Relaxed surfaces of La4Ir2Cl (R-3m)

Miller indices refer to the conventional cell with roughly a = 4.2 Å, c = 42.9 Å. A slab's termination, or an adsorbate's site, needn't be the most stable one. Unless it was free, the lattice is the bulk crystal's, which may come from another functional.

A (0001) slab (1 Cl, 2 Ir and 4 La atoms), relaxed in r2SCAN+D4:
7
Lattice="4.2061 0 0 -2.1031 3.6426 0 0 0 26.0712" pbc="T T F"
La 0 0 7.84
Ir 0 2.428 9.29
La 2.103 1.214 10.837
Cl 0 0 13.036
La 0 2.428 15.234
Ir 2.103 1.214 16.781
La 0 0 18.231

A (0001) slab with N added as an adsorbate (3 Cl, 6 Ir, 12 La and 1 N atoms), relaxed in r2SCAN+D4 with the first 12 atoms held:
22
Lattice="0 7.2852 0 -6.3092 3.6426 0 0 0 26.0712" pbc="T T F"
La 0 0 6.59
La -2.103 3.643 6.59
La -4.206 7.285 6.59
Ir -4.206 2.428 8.04
Ir 0 2.428 8.04
Ir -2.103 6.071 8.04
La -2.103 1.214 9.587
La -4.206 4.857 9.587
La 0 4.857 9.587
Cl 0 0 11.786
Cl -2.103 3.643 11.786
Cl -4.206 7.285 11.786
La -4.168 2.45 13.969
La 0 2.383 13.97
La -2.142 6.092 13.969
Ir 0 4.856 15.288
Ir -4.205 4.856 15.565
Ir -2.104 8.499 15.565
La -1.97 3.72 17.115
La 0 7.13 17.116
La -4.339 7.363 17.115
N 0 4.855 17.615

A (0001) slab with N added as an adsorbate (3 Cl, 6 Ir, 12 La and 1 N atoms), relaxed in r2SCAN+D4 with the first 12 atoms held:
22
Lattice="0 7.2852 0 -6.3092 3.6426 0 0 0 26.0712" pbc="T T F"
La 0 0 6.59
La -2.103 3.643 6.59
La -4.206 7.285 6.59
Ir -4.206 2.428 8.04
Ir 0 2.428 8.04
Ir -2.103 6.071 8.04
La -2.103 1.214 9.587
La -4.206 4.857 9.587
La 0 4.857 9.587
Cl 0 0 11.786
Cl -2.103 3.643 11.786
Cl -4.206 7.285 11.786
La -4.205 2.428 13.974
La -6.308 6.071 13.974
La -2.103 6.071 13.987
Ir -2.104 1.278 15.438
Ir -4.262 4.825 15.438
Ir -6.255 8.468 15.438
La -2.103 3.934 17.156
La -3.954 7.14 17.155
La -0.253 7.14 17.156
N -2.103 6.071 17.899
